Relaxed structures from a DFT study of an N dangling bond (backed by two Si) near the interface of Si3N4 on Si(001)

They can include metastable forms and reference structures, such as a clean host or a free molecule. Learned potentials proposed many of the starting structures, and made any amorphous part.

A reaction's end (H19N72Si163, net moment 1 μB), relaxed in r2SCAN:
254
Lattice="11.5491 0 0 0 11.5491 0 0.5542 0.4135 28.1478" pbc="T T T"
N 6.879 3.531 0.037
Si 6.576 8.949 0.02
N 11.423 5.019 0.11
N 6.585 10.639 0.136
H 0.103 5.996 0.251
N 4.05 3.932 0.469
N 4.173 0.224 0.581
Si 9.733 0.451 0.792
Si 9.933 4.556 0.973
Si 9.732 8.469 0.96
Si 2.494 3.454 1.14
Si 5.652 3.799 1.212
Si 2.565 11.52 1.236
Si 2.825 7.725 1.325
Si 5.663 11.411 1.41
Si 5.223 7.839 1.534
Si 9.974 2.366 2.223
Si 2.134 5.664 2.344
Si 9.777 6.392 2.379
Si 5.89 5.813 2.504
Si 9.641 10.197 2.49
Si 6.002 1.917 2.578
Si 2.171 9.634 2.579
Si 2.277 1.807 2.71
Si 5.722 9.673 2.93
Si 8.043 2.164 3.727
Si 0.192 6.054 3.698
Si 0.21 2.149 3.789
Si 7.878 6.054 3.767
Si 0.105 9.884 3.768
Si 3.974 5.774 3.887
Si 7.827 9.852 3.952
Si 4.156 1.933 4.056
Si 3.846 9.739 4.221
Si 0.185 4.112 5.114
Si 7.931 4.085 5.116
Si 0.169 7.927 5.145
Si 0.167 0.226 5.197
Si 7.896 0.274 5.228
Si 7.855 7.888 5.242
Si 4.049 3.931 5.303
Si 3.955 7.7 5.321
Si 4.008 0.124 5.497
Si 9.828 4.064 6.516
Si 9.81 0.184 6.6
Si 2.065 4.036 6.564
Si 6.023 4.036 6.561
Si 5.934 7.844 6.601
Si 2.022 7.854 6.613
Si 9.809 7.865 6.552
Si 2.014 0.208 6.689
Si 6.015 0.189 6.685
Si 9.807 2.156 7.914
Si 9.809 5.955 7.937
Si 2.036 2.158 7.986
Si 5.974 2.151 7.979
Si 2.053 5.937 7.96
Si 5.966 5.935 7.961
Si 2.066 9.775 7.976
Si 5.971 9.761 7.976
Si 9.804 9.775 7.951
Si 4.006 2.162 9.292
Si 7.905 2.156 9.315
Si 11.679 2.161 9.342
Si 11.706 5.941 9.336
Si 4.007 5.965 9.285
Si 7.886 5.955 9.313
Si 7.883 9.745 9.34
Si 4.017 9.78 9.305
Si 11.711 9.752 9.35
Si 4.011 0.193 10.59
Si 7.883 0.19 10.6
Si 11.707 0.188 10.617
Si 3.993 4.077 10.677
Si 7.875 4.069 10.713
Si 11.706 4.067 10.738
Si 7.868 7.826 10.739
Si 11.722 7.828 10.744
Si 4.01 7.854 10.696
Si 2.092 0.219 11.945
Si 5.941 0.23 11.92
Si 5.91 4.094 12.04
Si 9.791 11.683 11.962
Si 2.102 4.09 12.088
Si 9.789 4.078 12.093
Si 2.114 7.839 12.118
Si 5.912 7.834 12.097
Si 9.792 7.79 12.108
Si 2.138 2.116 13.341
Si 5.874 2.135 13.308
Si 9.795 2.064 13.27
Si 9.79 9.771 13.345
Si 2.054 9.871 13.312
Si 5.967 9.875 13.271
Si 2.129 5.937 13.594
Si 5.875 5.919 13.556
Si 9.793 5.925 13.593
Si 7.838 2.026 14.538
Si 11.726 2.034 14.591
Si 4.024 10.041 14.553
Si 7.856 9.744 14.67
Si 11.698 9.785 14.71
Si 4.016 2.213 14.785
Si 7.801 5.858 14.924
Si 11.755 5.934 14.986
Si 4.013 5.929 15.103
Si 4.082 8.226 15.926
Si 7.854 11.716 15.925
Si 11.64 11.735 16.012
Si 4.02 0.297 16.107
Si 7.864 3.752 16.081
Si 11.714 3.8 16.095
Si 7.77 7.883 16.143
Si 11.812 7.989 16.242
Si 3.994 3.819 16.577
H 9.596 9.798 17.121
Si 9.689 0.683 17.286
Si 9.796 3.159 17.285
Si 9.727 8.316 17.34
Si 5.859 8.539 17.407
Si 2.344 8.67 17.387
Si 6.029 11.698 17.405
Si 2.005 11.79 17.396
Si 6.174 3.22 17.655
Si 1.808 3.317 17.733
N 6.014 10.122 18.162
N 2.131 10.246 18.238
N 6.285 1.549 18.452
N 1.638 1.643 18.467
N 2.721 7.411 18.525
N 5.54 7.307 18.554
H 6.349 6.763 18.82
N 9.806 3.99 18.873
N 1.327 4.524 18.935
H 11.557 7.189 18.919
N 6.648 4.331 18.951
H 6.508 10.039 19.058
N 3.998 5.07 19.43
Si 4.142 6.806 19.372
N 11.172 9.896 19.396
Si 9.956 11.15 19.399
Si 1.331 7.334 19.554
Si 8.226 4.066 19.682
Si 9.853 8.726 19.657
Si 11.332 4.239 19.765
Si 1.272 10.152 19.786
Si 0.807 1.367 20.052
N 8.811 10.091 20.136
N 10.697 0.878 20.201
Si 6.418 1.68 20.23
Si 5.358 4.286 20.192
Si 2.457 4.882 20.276
H 10.07 1.648 20.407
H 7.159 6.899 20.497
N 1.653 8.735 20.55
N 7.827 2.619 20.617
N 5.088 2.689 20.68
N 0.531 2.922 20.663
H 6.698 7.433 20.734
N 1.736 6.33 20.821
N 1.619 11.537 20.797
H 4.016 10.145 20.92
N 9.387 7.775 21.015
N 8.42 5.039 21.094
N 4.159 7.133 21.154
N 10.967 5.052 21.276
N 5.995 0.573 21.51
Si 2.602 7.717 21.525
H 6.481 5.765 21.62
Si 8.304 9.265 21.618
N 5.774 5.043 21.693
Si 9.622 6.16 21.683
N 6.667 9.286 21.696
N 3.077 4.367 21.823
N 4.01 10.391 21.909
Si 11.261 3.475 22.05
Si 8.315 3.582 21.998
Si 4.893 1.786 22.154
Si 4.287 5.684 22.209
Si 2.686 11.463 22.228
Si 5.764 10.53 22.256
N 3.179 1.57 22.377
N 9.798 2.756 22.381
H 11.618 8.731 22.464
Si 2.512 3.096 22.845
H 11.048 11.563 22.811
N 11.344 7.964 23.067
N 2.443 8.068 23.115
N 0.828 3.032 23.229
N 9.021 9.54 23.257
N 9.313 6.414 23.422
N 8.016 3.805 23.712
N 5.457 2.043 23.815
Si 9.846 8.088 23.825
N 2.111 10.834 23.808
N 10.911 11.543 23.821
N 8.236 0.935 23.868
Si 9.118 2.401 23.905
N 4.229 5.938 23.917
Si 1.137 7.425 23.939
N 6.038 10.84 24.017
N 1.375 5.78 24.098
H 4.476 7.946 24.211
Si 9.248 11.07 24.179
Si 2.697 9.245 24.309
Si 6.595 0.875 24.438
N 3.09 3.52 24.386
H 0.602 5.268 24.508
Si 8.409 5.329 24.47
Si 2.84 5.194 24.747
N 4.318 8.812 24.716
Si 11.991 2.733 24.848
Si 0.819 11.533 24.773
N 7.056 6.296 24.891
Si 5.507 5.638 25.014
N 10.284 2.509 25.084
Si 4.484 2.792 25.065
N 1.44 8.425 25.335
Si 5.566 9.785 25.276
N 1.305 1.479 25.545
N 10.128 8.381 25.567
N 5.252 4.136 25.796
N 11.956 4.075 25.914
N 8.843 10.838 25.871
N 9.127 4.893 26.015
N 11.915 10.704 26.149
N 6.596 1.009 26.196
Si 10.313 3.727 26.25
N 3.943 1.726 26.318
N 7.009 8.838 26.293
Si 11.69 9.023 26.257
Si 8.849 9.22 26.35
Si 6.783 7.074 26.441
N 2.827 5.332 26.494
N 5.208 6.516 26.577
N 4.78 10.565 26.551
Si 2.325 1.712 26.936
Si 5.057 0.629 26.998
H 4.056 10.026 27.007
Si 8.022 11.937 27.026
Si 4.457 5.06 27.068
Si 1.431 4.569 27.16
H 10.253 3.272 27.641
Si 8.593 5.089 27.675
N 7.794 6.583 27.702
Si 12.021 11.064 27.821
N 9.047 1.329 27.915
N 2.071 3.175 27.945
H 2.988 8.32 28.046
N 11.629 9.241 28.036
N 2.053 11.882 28.004
H 7.766 2.976 28.118
H 8.4 7.314 28.069
N 8.862 8.997 28.067

A reaction's end (H19N72Si163, net moment 1 μB), relaxed in r2SCAN:
254
Lattice="11.5491 0 0 0 11.5491 0 0.5542 0.4135 28.1478" pbc="T T T"
N 6.865 3.531 0.029
Si 6.567 8.951 0.042
N 11.406 5.03 0.093
N 6.563 10.639 0.124
H 0.11 5.995 0.271
N 4.041 3.935 0.466
N 4.162 0.227 0.575
Si 9.719 0.459 0.799
Si 9.926 4.56 0.978
Si 9.722 8.47 0.971
Si 2.483 3.461 1.146
Si 5.645 3.799 1.214
Si 2.553 11.521 1.238
Si 2.819 7.725 1.325
Si 5.651 11.415 1.413
Si 5.215 7.835 1.544
Si 9.971 2.37 2.218
Si 2.129 5.664 2.343
Si 9.772 6.391 2.376
Si 5.888 5.809 2.508
Si 9.635 10.206 2.484
Si 5.997 1.918 2.578
Si 2.168 9.637 2.575
Si 2.27 1.806 2.706
Si 5.72 9.678 2.929
Si 8.04 2.163 3.725
Si 0.187 6.056 3.701
Si 0.204 2.148 3.789
Si 7.876 6.051 3.772
Si 0.103 9.883 3.767
Si 3.97 5.772 3.887
Si 7.828 9.848 3.953
Si 4.149 1.93 4.055
Si 3.843 9.734 4.22
Si 0.185 4.109 5.11
Si 7.932 4.08 5.117
Si 0.17 7.926 5.142
Si 0.168 0.223 5.194
Si 7.896 0.27 5.226
Si 7.855 7.886 5.242
Si 4.049 3.927 5.301
Si 3.952 7.7 5.318
Si 4.007 0.122 5.493
Si 9.83 4.06 6.517
Si 9.812 0.179 6.601
Si 2.065 4.031 6.563
Si 6.022 4.032 6.56
Si 2.024 7.847 6.613
Si 5.933 7.838 6.6
Si 9.812 7.859 6.554
Si 2.015 0.202 6.688
Si 6.015 0.185 6.685
Si 9.814 2.151 7.916
Si 9.815 5.949 7.937
Si 5.979 2.147 7.979
Si 2.041 2.153 7.985
Si 2.056 5.932 7.959
Si 5.969 5.931 7.959
Si 2.069 9.767 7.975
Si 5.974 9.755 7.974
Si 9.808 9.768 7.952
Si 7.911 2.15 9.316
Si 4.009 2.154 9.294
Si 11.689 2.15 9.348
Si 7.888 5.948 9.312
Si 11.714 5.931 9.338
Si 4.01 5.956 9.286
Si 7.886 9.739 9.34
Si 4.021 9.774 9.306
Si 11.719 9.745 9.352
Si 4.018 0.185 10.594
Si 7.893 0.183 10.602
Si 11.718 0.175 10.625
Si 4 4.069 10.68
Si 7.881 4.066 10.714
Si 11.719 4.059 10.742
Si 4.016 7.845 10.698
Si 7.874 7.818 10.739
Si 11.73 7.816 10.746
Si 5.951 0.222 11.921
Si 2.106 0.204 11.957
Si 5.915 4.083 12.043
Si 9.801 11.672 11.964
Si 2.114 4.078 12.098
Si 9.799 4.07 12.087
Si 2.121 7.83 12.122
Si 5.919 7.827 12.099
Si 9.799 7.782 12.106
Si 5.883 2.124 13.313
Si 9.808 2.059 13.263
Si 2.076 9.855 13.33
Si 5.978 9.869 13.275
Si 2.149 2.101 13.354
Si 9.801 9.757 13.35
Si 2.143 5.929 13.601
Si 5.882 5.911 13.559
Si 9.806 5.914 13.589
Si 7.856 2.018 14.526
Si 11.728 2.026 14.59
Si 4.049 10.02 14.572
Si 7.867 9.735 14.67
Si 11.71 9.778 14.714
Si 4.028 2.188 14.795
Si 7.815 5.837 14.913
Si 11.764 5.923 14.986
Si 4.027 5.924 15.116
Si 7.862 11.714 15.918
Si 4.121 8.22 15.974
Si 11.642 11.728 16.015
Si 4.015 0.274 16.132
Si 7.873 3.737 16.077
Si 11.723 3.791 16.097
Si 7.79 7.859 16.133
Si 11.844 7.975 16.244
Si 4 3.803 16.575
H 9.617 9.786 17.131
Si 9.688 0.677 17.289
Si 9.804 3.152 17.283
Si 9.749 8.298 17.311
Si 5.927 8.497 17.446
Si 2.357 8.678 17.399
Si 6.043 11.707 17.377
Si 1.986 11.788 17.399
Si 6.178 3.216 17.643
Si 1.814 3.309 17.735
N 6.125 10.117 18.156
N 2.081 10.245 18.247
N 6.29 1.545 18.455
N 1.627 1.64 18.482
N 2.77 7.43 18.548
H 6.362 6.599 18.74
N 5.675 7.35 18.726
N 9.815 3.997 18.871
N 6.66 4.335 18.942
N 1.348 4.527 18.942
H 11.588 7.179 18.909
H 6.853 10.081 18.884
H 4.569 9.871 19.35
N 4.03 5.106 19.437
Si 4.189 6.843 19.409
Si 9.927 11.153 19.409
Si 1.36 7.332 19.548
N 11.128 9.888 19.456
Si 9.82 8.711 19.619
Si 8.237 4.066 19.67
Si 11.341 4.249 19.759
Si 1.246 10.149 19.796
Si 0.787 1.365 20.054
N 8.74 10.075 20.12
N 10.672 0.869 20.23
Si 6.426 1.682 20.218
Si 5.379 4.303 20.188
Si 2.484 4.897 20.265
H 10.053 1.653 20.409
N 7.835 2.617 20.611
N 1.638 8.733 20.553
N 5.115 2.705 20.696
N 0.511 2.924 20.657
N 1.756 6.334 20.825
N 1.598 11.535 20.81
H 4.021 10.2 20.904
N 9.299 7.759 20.989
H 6.126 8.678 21.037
N 8.403 5.046 21.084
N 4.169 7.178 21.184
N 10.961 5.068 21.268
N 5.999 0.56 21.506
Si 2.592 7.731 21.532
H 6.529 5.797 21.599
Si 8.349 9.214 21.604
N 5.793 5.103 21.666
Si 9.604 6.149 21.683
N 6.624 9.217 21.745
N 3.104 4.375 21.813
N 3.994 10.394 21.921
Si 11.258 3.487 22.044
Si 8.308 3.587 21.992
Si 4.893 1.795 22.154
Si 4.298 5.707 22.213
Si 2.663 11.473 22.235
Si 5.705 10.573 22.302
N 3.178 1.578 22.361
N 9.793 2.775 22.379
H 11.602 8.768 22.489
Si 2.514 3.109 22.835
H 11.032 11.566 22.803
N 11.316 7.972 23.049
N 2.422 8.082 23.119
N 0.83 3.043 23.216
N 8.972 9.538 23.232
N 9.298 6.415 23.418
N 8 3.807 23.705
N 5.448 2.032 23.814
Si 9.826 8.084 23.83
N 2.099 10.843 23.812
N 10.896 11.524 23.812
N 8.229 0.944 23.857
Si 9.114 2.413 23.902
N 4.227 5.947 23.917
Si 1.114 7.433 23.934
N 6.067 10.822 24.01
N 1.365 5.789 24.09
H 4.445 7.926 24.244
Si 9.233 11.08 24.178
Si 2.678 9.253 24.319
Si 6.596 0.883 24.445
N 3.088 3.529 24.375
H 0.602 5.276 24.521
Si 8.398 5.325 24.477
Si 2.833 5.204 24.745
N 4.309 8.823 24.702
Si 11.993 2.745 24.84
Si 0.803 11.541 24.777
N 7.05 6.3 24.886
Si 5.502 5.639 25.02
N 10.285 2.512 25.071
Si 4.473 2.795 25.067
N 1.413 8.435 25.329
Si 5.567 9.77 25.291
N 1.298 1.487 25.535
N 10.104 8.396 25.555
N 5.246 4.137 25.792
N 11.953 4.086 25.902
N 8.816 10.836 25.856
N 9.119 4.884 26.011
N 6.585 1.012 26.19
Si 10.312 3.723 26.249
N 11.891 10.715 26.151
N 3.931 1.731 26.314
N 6.99 8.839 26.285
Si 11.671 9.036 26.264
Si 6.776 7.075 26.445
Si 8.827 9.224 26.355
N 2.82 5.338 26.487
N 4.759 10.58 26.527
N 5.2 6.517 26.572
Si 2.312 1.717 26.94
Si 5.044 0.636 27.001
H 4.043 10.041 26.996
Si 8.009 11.939 27.032
Si 4.448 5.061 27.071
Si 1.422 4.577 27.159
H 10.267 3.256 27.632
Si 8.589 5.083 27.68
N 7.798 6.583 27.691
Si 12.005 11.076 27.828
N 9.043 1.329 27.9
N 2.062 3.182 27.938
H 2.994 8.32 28.041
N 11.611 9.245 28.032
N 2.044 11.883 27.995
H 7.758 2.977 28.121
H 8.392 7.312 28.075
N 8.849 9.002 28.065

A reaction's end (H17N72Si163, net moment 1 μB), relaxed in r2SCAN:
252
Lattice="11.5491 0 0 0 11.5491 0 0.5542 0.4135 28.1478" pbc="T T T"
N 6.872 3.522 0.03
Si 6.56 8.941 0.01
N 11.417 5.009 0.104
N 6.567 10.631 0.117
H 0.098 5.986 0.245
N 4.043 3.916 0.464
N 4.161 0.212 0.565
Si 9.717 0.444 0.783
Si 9.925 4.547 0.965
Si 9.715 8.465 0.953
Si 2.485 3.439 1.134
Si 5.646 3.787 1.206
Si 2.555 11.508 1.224
Si 2.819 7.713 1.323
Si 5.652 11.402 1.396
Si 5.217 7.828 1.53
Si 9.966 2.357 2.216
Si 2.13 5.652 2.341
Si 9.771 6.383 2.372
Si 5.886 5.801 2.499
Si 9.633 10.191 2.486
Si 5.997 1.905 2.571
Si 2.166 9.625 2.573
Si 2.271 1.792 2.704
Si 5.719 9.666 2.921
Si 8.038 2.152 3.724
Si 0.187 6.043 3.694
Si 0.204 2.136 3.783
Si 7.876 6.041 3.765
Si 0.1 9.874 3.762
Si 3.971 5.762 3.884
Si 7.823 9.843 3.95
Si 4.151 1.921 4.051
Si 3.843 9.73 4.214
Si 0.184 4.099 5.111
Si 7.932 4.07 5.117
Si 0.169 7.915 5.14
Si 0.167 0.214 5.194
Si 7.897 0.262 5.228
Si 7.856 7.877 5.239
Si 4.05 3.918 5.302
Si 3.957 7.69 5.315
Si 4.009 0.112 5.494
Si 9.832 4.049 6.518
Si 9.812 0.171 6.601
Si 2.067 4.022 6.563
Si 6.025 4.022 6.561
Si 2.025 7.843 6.608
Si 5.936 7.832 6.598
Si 9.812 7.853 6.551
Si 2.015 0.196 6.687
Si 6.016 0.178 6.685
Si 9.817 2.14 7.922
Si 9.817 5.943 7.936
Si 2.043 2.145 7.989
Si 5.981 2.137 7.982
Si 2.06 5.927 7.956
Si 5.972 5.923 7.959
Si 5.978 9.748 7.975
Si 2.073 9.763 7.974
Si 9.812 9.762 7.953
Si 4.013 2.148 9.296
Si 7.913 2.142 9.32
Si 7.893 5.943 9.312
Si 11.716 5.931 9.335
Si 4.013 5.953 9.283
Si 7.89 9.731 9.341
Si 4.024 9.766 9.304
Si 11.692 2.141 9.355
Si 11.721 9.738 9.352
Si 4.024 0.176 10.594
Si 7.895 0.174 10.606
Si 11.727 0.164 10.634
Si 4.004 4.066 10.677
Si 7.885 4.058 10.714
Si 11.722 4.059 10.739
Si 4.021 7.841 10.697
Si 7.879 7.813 10.741
Si 11.736 7.815 10.749
Si 5.953 0.212 11.926
Si 2.118 0.189 11.966
Si 5.919 4.084 12.04
Si 9.804 11.663 11.97
Si 2.118 4.078 12.093
Si 9.804 4.075 12.091
Si 2.13 7.823 12.124
Si 5.923 7.82 12.1
Si 9.804 7.78 12.111
Si 2.155 2.1 13.343
Si 5.886 2.122 13.304
Si 9.819 2.058 13.258
Si 2.095 9.84 13.345
Si 5.988 9.857 13.28
Si 9.801 9.753 13.361
Si 2.148 5.926 13.602
Si 5.891 5.908 13.562
Si 9.806 5.919 13.598
Si 7.861 2.03 14.515
Si 11.742 2.021 14.589
Si 4.073 9.989 14.603
Si 7.864 9.722 14.693
Si 11.719 9.77 14.717
Si 4.03 2.192 14.786
Si 7.815 5.856 14.932
Si 11.772 5.923 14.989
Si 4.035 5.909 15.118
Si 7.876 11.727 15.896
Si 4.146 8.182 16.014
Si 11.653 11.724 16.013
Si 4.033 0.279 16.114
Si 7.879 3.746 16.067
Si 11.73 3.789 16.091
Si 7.773 7.863 16.185
Si 11.84 7.976 16.247
Si 4.008 3.803 16.574
H 9.618 9.786 17.101
Si 9.697 0.68 17.278
Si 9.808 3.156 17.277
Si 9.75 8.305 17.327
Si 2.363 8.663 17.407
Si 6.06 11.731 17.377
Si 2.013 11.779 17.404
Si 5.917 8.547 17.544
Si 6.188 3.23 17.64
Si 1.821 3.303 17.732
N 6.123 10.18 18.15
N 2.128 10.239 18.251
N 6.292 1.569 18.435
N 1.642 1.633 18.47
N 2.745 7.404 18.543
N 9.821 3.998 18.858
N 6.666 4.336 18.924
N 1.352 4.514 18.931
H 11.569 7.168 18.895
N 5.619 7.61 18.958
H 6.679 10.153 19.014
N 4.034 5.128 19.419
N 11.153 9.889 19.402
Si 9.941 11.145 19.393
Si 4.174 6.871 19.452
Si 1.336 7.318 19.542
Si 9.83 8.719 19.636
Si 8.235 4.078 19.658
Si 11.344 4.243 19.756
H 6.08 7.993 19.797
Si 1.253 10.142 19.791
Si 0.794 1.361 20.049
N 8.783 10.083 20.113
N 10.682 0.875 20.194
Si 6.424 1.697 20.21
Si 5.396 4.334 20.171
Si 2.489 4.896 20.255
H 10.056 1.65 20.387
N 1.627 8.72 20.549
N 7.843 2.62 20.592
N 5.12 2.734 20.685
N 0.521 2.919 20.653
N 1.724 6.316 20.817
N 1.597 11.528 20.8
H 3.976 10.132 20.902
N 9.322 7.758 20.982
N 8.406 5.043 21.074
N 4.124 7.152 21.215
N 10.956 5.055 21.263
N 5.981 0.568 21.472
Si 2.555 7.704 21.542
H 6.487 5.868 21.581
N 6.623 9.235 21.625
Si 8.268 9.23 21.587
N 5.799 5.127 21.657
Si 9.6 6.155 21.665
N 3.099 4.369 21.806
N 3.993 10.387 21.89
Si 11.254 3.478 22.037
Si 8.311 3.584 21.977
Si 4.891 1.79 22.128
Si 4.291 5.695 22.215
Si 5.748 10.508 22.21
Si 2.675 11.463 22.22
N 3.175 1.572 22.346
N 9.792 2.761 22.369
H 11.601 8.743 22.483
Si 2.511 3.099 22.823
H 11.035 11.548 22.794
N 11.316 7.956 23.055
N 2.404 8.069 23.125
N 0.825 3.036 23.213
N 8.981 9.524 23.231
N 9.292 6.407 23.407
N 8 3.798 23.693
N 8.224 0.927 23.844
N 5.444 2.028 23.797
Si 9.816 8.079 23.812
N 2.101 10.835 23.805
N 10.894 11.52 23.804
Si 9.105 2.396 23.886
N 4.22 5.929 23.921
Si 1.104 7.421 23.947
N 6.038 10.816 23.977
N 1.36 5.777 24.099
H 4.449 7.937 24.197
Si 9.226 11.056 24.155
Si 2.674 9.244 24.311
Si 6.582 0.858 24.411
N 3.082 3.513 24.37
H 0.592 5.256 24.507
Si 8.394 5.319 24.457
Si 2.828 5.187 24.742
N 4.298 8.803 24.705
Si 11.984 2.73 24.832
Si 0.799 11.528 24.762
N 7.045 6.287 24.885
Si 4.474 2.781 25.05
Si 5.498 5.626 25.014
N 10.275 2.501 25.063
Si 5.553 9.775 25.25
N 1.413 8.425 25.338
N 1.29 1.474 25.532
N 10.105 8.377 25.554
N 5.244 4.12 25.788
N 8.822 10.828 25.849
N 11.944 4.066 25.907
N 9.114 4.88 26.001
N 11.887 10.705 26.142
N 6.582 0.994 26.171
Si 10.3 3.713 26.236
N 3.93 1.717 26.304
N 6.993 8.828 26.283
Si 11.663 9.024 26.253
Si 8.828 9.213 26.338
Si 6.772 7.064 26.437
N 2.818 5.317 26.488
N 4.766 10.559 26.523
N 5.2 6.5 26.577
Si 2.312 1.702 26.924
Si 5.045 0.619 26.98
H 4.043 10.018 26.976
Si 8.007 11.926 27.007
Si 4.448 5.043 27.063
Si 1.421 4.557 27.154
H 10.234 3.256 27.626
Si 8.586 5.079 27.664
N 7.79 6.574 27.694
Si 12.004 11.061 27.814
N 9.033 1.314 27.9
N 2.061 3.163 27.938
H 2.982 8.307 28.043
N 11.61 9.238 28.029
N 2.04 11.872 27.992
H 7.758 2.966 28.109
H 8.394 7.305 28.061
N 8.847 8.994 28.057
